Relaxed structures from a DFT study of a free-standing (100) film of 8 cation layers cut from tetragonal (P42/nmc) Hf0.5Zr0.5O2; indexed on a 3.6 × 3.6 × 5.2 Å cell, Hf and Zr in alternate planes, with 1 × (O replaced by NH) on each face per 37 Å² cell

They can include metastable forms, forms that only their symmetry keeps from distorting, and reference structures, such as a clean host or a free molecule. Many lattices were held, and may come from another functional. Learned potentials proposed many of the starting structures, and made any amorphous part.

A film (2 H, 8 Hf, 2 N, 30 O and 8 Zr atoms), relaxed in r2SCAN+rVV10:
50
Lattice="5.1805 0 0 0 7.1601 0 0 0 28.8" pbc="T T F"
H 3.562 5.398 6.978
N 2.886 5.394 7.738
O 0.379 1.761 7.85
O 2.821 1.773 7.963
O 0.416 5.392 7.961
Zr 1.528 3.552 8.235
Hf 1.532 0.023 8.258
Hf 4.178 1.778 9.447
Zr 4.185 5.375 9.474
O 0.116 0.038 9.731
O 0.082 3.538 9.677
O 2.739 3.626 9.83
O 2.767 7.12 9.832
O 3.735 1.816 11.552
O 3.699 5.35 11.602
O 1.227 1.808 11.717
O 1.172 5.351 11.683
Hf 2.24 3.594 11.895
Zr 2.21 7.146 11.889
Zr 4.928 1.802 13.229
Hf 4.909 5.36 13.238
O 0.796 3.599 13.45
O 0.752 7.143 13.422
O 3.453 3.586 13.516
O 3.424 7.156 13.518
O 1.791 1.774 15.35
O 4.314 1.785 15.283
O 4.343 5.376 15.282
O 1.835 5.389 15.378
Hf 2.858 0.013 15.562
Zr 2.84 3.57 15.571
Hf 0.346 1.778 16.904
Zr 0.377 5.387 16.911
O 1.414 0.021 17.115
O 1.36 3.564 17.083
O 4.069 0.022 17.198
O 4.032 3.555 17.248
O 5.029 1.747 18.97
O 5.001 5.412 18.968
O 2.506 1.833 19.123
O 2.471 5.334 19.069
Zr 3.583 7.157 19.327
Hf 3.589 3.594 19.352
Hf 1.055 5.349 20.541
Zr 1.059 1.821 20.565
O 4.946 3.6 20.837
O 2.17 7.14 20.839
O 2.209 3.611 20.95
N 4.881 7.137 21.061
H 4.206 7.134 21.822

A film (2 H, 8 Hf, 2 N, 30 O and 8 Zr atoms), relaxed in r2SCAN+rVV10:
50
Lattice="5.1805 0 0 0 7.1601 0 0 0 28.9" pbc="T T F"
H 3.512 5.397 7.024
N 2.836 5.393 7.785
O 0.33 1.759 7.896
O 2.771 1.771 8.013
O 0.368 5.39 8.007
Hf 1.485 0.021 8.308
Zr 1.481 3.549 8.283
Hf 4.134 1.777 9.492
Zr 4.138 5.373 9.516
O 0.038 3.537 9.724
O 0.07 0.036 9.777
O 2.698 3.623 9.877
O 2.723 7.118 9.88
O 3.708 1.814 11.6
O 3.675 5.347 11.65
O 1.153 5.349 11.732
O 1.204 1.805 11.762
Hf 2.221 3.59 11.949
Zr 2.192 7.143 11.944
Zr 4.91 1.799 13.271
Hf 4.893 5.356 13.28
O 0.781 3.595 13.497
O 0.737 7.141 13.471
O 3.441 3.583 13.566
O 3.413 7.153 13.569
O 4.324 1.783 15.334
O 4.352 5.373 15.332
O 1.804 1.771 15.403
O 1.848 5.386 15.429
Hf 2.873 0.01 15.62
Zr 2.855 3.568 15.629
Hf 0.364 1.776 16.951
Zr 0.394 5.384 16.956
O 1.381 3.562 17.138
O 1.432 0.018 17.168
O 4.091 0.02 17.25
O 4.057 3.553 17.3
O 5.067 1.743 19.023
O 5.042 5.409 19.02
O 2.515 5.331 19.123
O 2.547 1.83 19.176
Hf 3.631 3.59 19.408
Zr 3.628 7.154 19.384
Zr 1.104 1.818 20.617
Hf 1.1 5.346 20.592
O 4.994 3.596 20.888
O 2.217 7.137 20.893
O 2.255 3.608 21.005
N 4.93 7.134 21.116
H 4.253 7.13 21.876

A film (2 H, 8 Hf, 2 N, 30 O and 8 Zr atoms), relaxed in r2SCAN+rVV10:
50
Lattice="5.1805 0 0 0 7.1601 0 0 0 28.9" pbc="T T F"
H 3.504 5.402 7.012
N 2.829 5.399 7.774
O 0.323 1.765 7.885
O 2.765 1.777 8.001
O 0.361 5.396 7.996
Hf 1.478 0.028 8.296
Zr 1.473 3.556 8.273
Hf 4.126 1.782 9.481
Zr 4.131 5.38 9.505
O 0.029 3.543 9.713
O 0.062 0.042 9.765
O 2.689 3.63 9.868
O 2.715 7.124 9.868
O 3.698 1.817 11.589
O 3.667 5.355 11.639
O 1.145 5.352 11.722
O 1.195 1.814 11.751
Hf 2.213 3.597 11.938
Zr 2.184 7.15 11.934
Zr 4.902 1.803 13.259
Hf 4.885 5.364 13.269
O 0.777 3.601 13.495
O 0.723 7.148 13.45
O 3.397 0 13.563
O 3.441 3.589 13.552
O 4.321 1.766 15.325
O 4.348 5.403 15.322
O 1.802 1.772 15.394
O 1.844 5.395 15.419
Hf 2.877 0.015 15.627
Zr 2.845 3.572 15.605
Hf 0.362 1.789 16.941
Zr 0.391 5.38 16.946
O 1.389 3.567 17.126
O 1.42 0.023 17.162
O 4.089 0.026 17.283
O 4.055 3.558 17.251
O 5.078 1.876 19.013
O 5.052 5.292 19.011
O 2.526 5.374 19.12
O 2.557 1.785 19.172
Hf 3.647 3.587 19.383
Zr 3.625 7.15 19.4
Zr 1.11 1.784 20.609
Hf 1.105 5.376 20.585
O 2.235 3.604 20.896
O 4.991 7.143 20.867
O 2.24 7.134 20.993
N 4.935 3.605 21.113
H 4.276 3.608 21.888

A film (2 H, 8 Hf, 2 N, 30 O and 8 Zr atoms), relaxed in r2SCAN+rVV10:
50
Lattice="5.1805 0 0 0 7.1601 0 0 0 28.9" pbc="T T F"
H 3.489 1.771 7.003
N 2.831 1.773 7.778
O 0.345 5.404 7.898
O 0.35 1.774 7.995
O 2.774 5.395 8.024
Hf 1.48 0.002 8.306
Zr 1.475 3.594 8.282
Hf 4.118 1.791 9.508
Zr 4.141 5.389 9.49
O 0.027 3.592 9.718
O 0.06 0.004 9.771
O 2.714 0.086 9.879
O 2.687 3.502 9.878
O 3.71 1.817 11.64
O 3.676 5.354 11.608
O 1.164 5.353 11.729
O 1.196 1.814 11.765
Hf 2.223 3.589 11.949
Zr 2.194 7.158 11.945
Zr 4.92 1.805 13.285
Hf 4.887 5.366 13.263
O 0.788 3.607 13.506
O 0.734 7.144 13.461
O 3.451 3.612 13.562
O 3.408 7.134 13.572
O 4.323 1.765 15.338
O 4.366 5.403 15.328
O 1.806 1.771 15.395
O 1.859 5.394 15.439
Hf 2.887 0.013 15.637
Zr 2.854 3.574 15.615
Hf 0.371 1.789 16.951
Zr 0.399 5.38 16.955
O 1.398 3.564 17.136
O 1.429 0.025 17.171
O 4.098 0.023 17.292
O 4.064 3.56 17.26
O 5.085 1.876 19.022
O 5.058 5.292 19.021
O 2.531 5.373 19.128
O 2.565 1.785 19.182
Hf 3.654 3.586 19.392
Zr 3.631 7.148 19.409
Zr 1.116 1.783 20.618
Hf 1.111 5.376 20.594
O 2.242 3.604 20.905
O 4.998 7.143 20.876
O 2.246 7.132 21.002
N 4.941 3.604 21.122
H 4.282 3.607 21.897
